Relaxed point defects in CdBe4Po4Te (I-4)

Each is one defect in a periodic cell, named by the atoms that it adds and removes. Nearby atoms may have rearranged, and its site needn't be the most stable one. Unless it was free, the lattice is the bulk crystal's, which may come from another functional.

One interstitial H atom (Be20Cd5HPo20Te5, charge +1), loosely relaxed in r2SCAN:
51
Lattice="0 9.4532 0 -9.4532 0 0 -4.7266 4.7266 15.0468" pbc="T T T"
Be -3.797 1.792 0.045
Be -5.591 7.674 0.044
H -8.928 0.962 0.822
Po -2.631 3.667 1.312
Po -6.746 5.802 1.33
Te -4.686 9.457 1.509
Po -1.048 7.338 1.74
Po -8.246 2.269 1.831
Cd -4.673 4.749 3.026
Be -2.921 8.56 2.994
Be -10.411 2.982 3.094
Be -8.474 6.527 3.057
Be -6.394 10.342 3.054
Po -2.025 10.514 4.341
Po -7.355 8.413 4.351
Te -9.414 4.747 4.525
Po -5.733 2.684 4.711
Po -3.639 6.822 4.704
Be -7.635 3.824 6.006
Be -11.214 5.663 5.997
Be -5.61 7.684 6.07
Cd -9.423 9.464 6.051
Be -3.758 11.249 6.068
Po -2.628 3.688 7.337
Po -6.764 5.798 7.339
Te -4.691 9.468 7.524
Po -10.475 7.388 7.704
Po -8.364 11.54 7.708
Cd -4.705 4.726 9.025
Be -2.909 8.538 8.978
Be -6.48 10.385 8.989
Be -10.345 2.953 9.05
Be -8.5 6.529 9.055
Po -7.355 8.417 10.346
Po -11.481 10.501 10.321
Te -9.431 4.739 10.511
Po -3.641 6.806 10.7
Po -5.755 12.117 10.712
Be -7.665 3.812 11.974
Be -11.209 5.681 11.969
Be -5.593 7.696 12.039
Cd -9.432 9.461 12.019
Be -13.213 11.229 12.025
Po -6.831 5.833 13.301
Po -12.009 13.107 13.305
Te -4.692 9.468 13.531
Po -10.476 7.395 13.712
Po -8.369 11.525 13.717
Cd -4.953 13.697 14.65
Be -12.321 8.622 14.944
Be -6.489 10.359 15.009

One interstitial H atom (Be20Cd5HPo20Te5, charge -1), loosely relaxed in r2SCAN:
51
Lattice="0 9.4532 0 -9.4532 0 0 -4.7266 4.7266 15.0468" pbc="T T T"
Be -3.806 1.764 0.034
Be -5.63 7.641 0.027
Cd -0.007 9.436 0.002
Po -2.643 3.65 1.297
Po -6.781 5.757 1.321
Te -4.709 9.423 1.497
Po -8.378 2.053 1.661
Po -1.048 7.369 1.659
Be -10.362 2.865 3.022
Cd -4.69 4.705 3.007
Be -8.542 6.506 3.021
Be -2.88 8.581 2.979
Be -6.509 10.329 2.956
Po -7.409 8.387 4.333
Po -2.138 10.566 4.308
Te -9.498 4.735 4.468
Po -5.864 2.66 4.654
Po -3.673 6.798 4.674
Be -7.765 3.814 5.925
Cd -9.561 9.465 5.926
Be -11.248 5.661 5.981
Be -5.677 7.598 6.03
Be -4.516 2.111 6.718
Po -6.791 5.722 7.338
Po -2.616 3.69 7.368
Te -4.689 9.29 7.531
H -5.477 2.667 7.637
Po -8.457 11.522 7.624
Po -10.456 7.375 7.704
Be -6.088 11.106 8.421
Be -2.878 8.514 9.01
Be -10.354 2.935 9.084
Cd -4.662 4.808 9.08
Be -8.486 6.509 9.12
Po -7.337 8.409 10.286
Po -11.486 10.487 10.36
Te -9.443 4.704 10.545
Po -5.755 12.14 10.722
Po -3.632 6.846 10.778
Be -7.669 3.793 12.01
Be -11.227 5.621 12.022
Cd -9.381 9.341 11.989
Be -5.717 7.664 12.053
Be -3.795 11.219 12.053
Po -6.791 5.754 13.372
Po -12.109 13.103 13.368
Te -4.725 9.439 13.534
Po -10.499 7.363 13.731
Po -8.409 11.477 13.698
Be -12.388 8.522 15.001
Be -6.511 10.363 14.995

One interstitial H atom (Be20Cd5HPo20Te5, atomic moments summing to 0.6 μB), loosely relaxed in r2SCAN:
51
Lattice="0 9.4532 0 -9.4532 0 0 -4.7266 4.7266 15.0468" pbc="T T T"
Be -3.803 1.775 0.03
Be -5.636 7.649 0.022
Po -2.648 3.668 1.289
Po -6.787 5.764 1.325
Te -4.727 9.433 1.493
Po -8.391 2.06 1.666
Po -1.052 7.384 1.664
Be -10.376 2.925 3.015
Cd -4.703 4.708 2.99
Be -8.549 6.516 3.029
Be -2.924 8.57 2.972
Be -6.518 10.334 2.964
Po -7.402 8.383 4.326
Po -2.071 10.538 4.284
Te -9.489 4.742 4.473
Po -5.82 2.647 4.648
Po -3.681 6.789 4.661
Be -7.749 3.808 5.919
Be -11.264 5.652 5.977
Be -5.683 7.59 6.029
Cd -9.53 9.439 5.971
Be -4.541 11.546 6.748
Po -2.621 3.662 7.342
Po -6.777 5.704 7.331
Te -4.693 9.257 7.544
H -5.496 2.65 7.648
Po -8.453 11.522 7.634
Po -10.463 7.355 7.698
Be -6.097 11.088 8.447
Be -2.871 8.511 9.021
Be -10.37 2.942 9.078
Cd -4.659 4.793 9.087
Be -8.485 6.501 9.09
Po -7.348 8.38 10.33
Po -11.484 10.491 10.355
Te -9.442 4.715 10.538
Po -5.756 12.129 10.732
Po -3.619 6.83 10.772
Be -7.671 3.796 11.993
Be -11.212 5.631 12.024
Cd -9.399 9.38 11.999
Be -5.661 7.671 12.061
Be -13.238 11.221 12.052
Po -6.806 5.762 13.349
Po -12.104 13.11 13.359
Te -4.722 9.45 13.537
Po -10.5 7.379 13.739
Po -8.411 11.494 13.703
Be -12.394 8.538 15.002
Be -6.514 10.38 14.991
Cd -4.732 14.173 15.029
